Relaxed structures: P63/mmc Dy(0001) on Fm-3m ZrN(100)

7 cells of Dy(0001) on 8 of ZrN(100), with [1-100] along [011]; the film is strained by +3.3% and +2.2% in the plane and −1.8% along its normal. The learned potential PET-MAD placed the film on the substrate, for up to three pairs of terminations. DFT then relaxed up to 6 Å on each side of the interface, with the rest of the substrate held and the rest of the film rigid, and the same atoms of each slab alone.

The interface (Dy35N48Zr48), relaxed in r2SCAN+rVV10:
131
Lattice="-6.4773 0 0 -3.2387 -12.9546 0 0 0 38.4" pbc="T T F"
N -6.473 -9.715 6.551
N -3.234 -9.715 6.551
N -6.473 -6.476 6.551
N -3.234 -6.476 6.551
N -6.473 -3.238 6.551
N -3.234 -3.238 6.551
N -6.473 0.001 6.551
N -3.234 0.001 6.551
Zr -8.095 -11.335 6.754
Zr -4.856 -11.335 6.754
Zr -8.095 -8.096 6.754
Zr -4.856 -8.096 6.754
Zr -4.856 -4.857 6.754
Zr -1.618 -4.857 6.754
Zr -4.856 -1.619 6.754
Zr -1.618 -1.619 6.754
N -8.095 -11.336 8.906
N -4.856 -11.336 8.906
Zr -6.478 -9.717 8.939
Zr -3.239 -9.717 8.939
N -8.095 -8.097 8.906
N -4.856 -8.097 8.906
Zr -6.478 -6.478 8.939
Zr -3.239 -6.478 8.939
N -4.856 -4.859 8.906
N -1.617 -4.859 8.906
Zr -6.478 -3.24 8.939
Zr -3.239 -3.24 8.939
N -4.856 -1.62 8.906
N -1.617 -1.62 8.906
Zr -3.239 -0.001 8.939
Zr -0.001 -0.001 8.939
Zr -8.097 -11.335 11.215
Zr -4.858 -11.335 11.215
N -6.477 -9.716 11.215
N -3.239 -9.716 11.215
Zr -8.097 -8.097 11.215
Zr -4.858 -8.097 11.215
N -6.477 -6.477 11.215
N -3.239 -6.477 11.215
Zr -4.858 -4.858 11.215
Zr -1.619 -4.858 11.215
N -6.477 -3.239 11.215
N -3.239 -3.239 11.215
Zr -4.858 -1.619 11.215
Zr -1.619 -1.619 11.215
N -3.239 0 11.215
N 0 0 11.215
N -8.097 -11.335 13.505
N -4.858 -11.335 13.505
Zr -6.477 -9.716 13.505
Zr -3.239 -9.716 13.505
N -8.097 -8.097 13.505
N -4.858 -8.097 13.505
Zr -6.477 -6.477 13.505
Zr -3.239 -6.477 13.505
N -4.858 -4.858 13.505
N -1.619 -4.858 13.505
Zr -6.477 -3.239 13.505
Zr -3.239 -3.239 13.505
N -4.858 -1.619 13.505
N -1.619 -1.619 13.505
Zr -3.239 0 13.505
Zr 0 0 13.505
N -9.713 -12.951 15.794
N -6.477 -12.95 15.807
Zr -8.092 -11.328 15.815
Zr -4.858 -11.334 15.834
N -6.478 -9.716 15.817
N -3.235 -9.716 15.815
Zr -8.096 -8.095 15.837
Zr -4.858 -8.097 15.837
N -6.473 -6.476 15.816
N -3.24 -6.478 15.817
Zr -4.852 -4.865 15.815
Zr -1.62 -4.859 15.834
N -6.475 -3.242 15.794
N -3.239 -3.243 15.808
Zr -4.855 -1.619 15.81
Zr -1.619 -1.619 15.761
Zr -6.472 -3.224 18.009
Zr -3.236 -3.205 18.033
Zr -6.473 -0.015 18.009
Zr -3.238 -0.031 18.032
N -4.855 -11.398 18.124
N -8.091 -11.32 18.101
Zr -6.472 -9.728 18.069
Zr -3.236 -9.726 18.07
N -8.095 -8.063 18.119
N -4.856 -8.131 18.119
Zr -6.476 -6.469 18.071
Zr -3.233 -6.464 18.068
N -4.852 -4.873 18.101
N -1.616 -4.794 18.124
N -1.612 -1.619 18.06
N -4.864 -1.619 18.171
Dy -4.823 -11.84 20.599
Dy -8.086 -11.182 20.58
Dy -4.867 -8.38 20.589
Dy -8.106 -7.818 20.59
Dy -4.845 -5.012 20.58
Dy -1.582 -4.361 20.598
Dy -5.032 -1.618 20.607
Dy -2.793 -1.611 23.291
Dy -9.303 -12.721 23.534
Dy -6.174 -10.732 23.526
Dy -2.948 -9.139 23.506
Dy -6.187 -7.036 23.501
Dy -2.936 -5.441 23.531
Dy -6.068 -3.458 23.533
Dy -5.018 -12.715 26.232
Dy -8.256 -10.865 26.232
Dy -5.018 -9.014 26.232
Dy -8.256 -7.163 26.232
Dy -5.018 -5.313 26.232
Dy -1.779 -3.462 26.232
Dy -5.018 -1.611 26.232
Dy -9.344 -12.719 29.037
Dy -6.105 -10.868 29.037
Dy -2.867 -9.017 29.037
Dy -6.105 -7.167 29.037
Dy -2.867 -5.316 29.037
Dy -6.105 -3.466 29.037
Dy -2.867 -1.615 29.037
Dy -5.013 -12.727 31.729
Dy -8.252 -10.877 31.729
Dy -5.013 -9.026 31.729
Dy -8.252 -7.175 31.729
Dy -5.013 -5.325 31.729
Dy -1.775 -3.474 31.729
Dy -5.013 -1.623 31.729

The strained slab of P63/mmc Dy(0001) alone (Dy35), relaxed in r2SCAN+rVV10:
35
Lattice="-6.4773 0 0 -3.2387 -12.9546 0 0 0 25.6" pbc="T T F"
Dy -5.016 -12.718 7.364
Dy -8.257 -10.867 7.367
Dy -5.018 -9.015 7.365
Dy -8.255 -7.166 7.365
Dy -5.02 -5.313 7.368
Dy -1.776 -3.463 7.364
Dy -5.016 -1.614 7.364
Dy -9.355 -12.717 10.039
Dy -6.117 -10.866 10.039
Dy -2.878 -9.015 10.039
Dy -6.117 -7.164 10.039
Dy -2.878 -5.313 10.038
Dy -6.117 -3.462 10.039
Dy -2.88 -1.612 10.039
Dy -5.026 -12.715 12.81
Dy -8.264 -10.864 12.81
Dy -5.026 -9.014 12.81
Dy -8.264 -7.163 12.81
Dy -5.026 -5.312 12.81
Dy -1.787 -3.462 12.81
Dy -5.026 -1.611 12.81
Dy -9.352 -12.718 15.615
Dy -6.113 -10.868 15.615
Dy -2.875 -9.017 15.615
Dy -6.113 -7.166 15.615
Dy -2.875 -5.316 15.615
Dy -6.113 -3.465 15.615
Dy -2.875 -1.614 15.615
Dy -5.021 -12.727 18.306
Dy -8.26 -10.876 18.306
Dy -5.021 -9.026 18.306
Dy -8.26 -7.175 18.306
Dy -5.021 -5.324 18.306
Dy -1.783 -3.474 18.306
Dy -5.021 -1.623 18.306
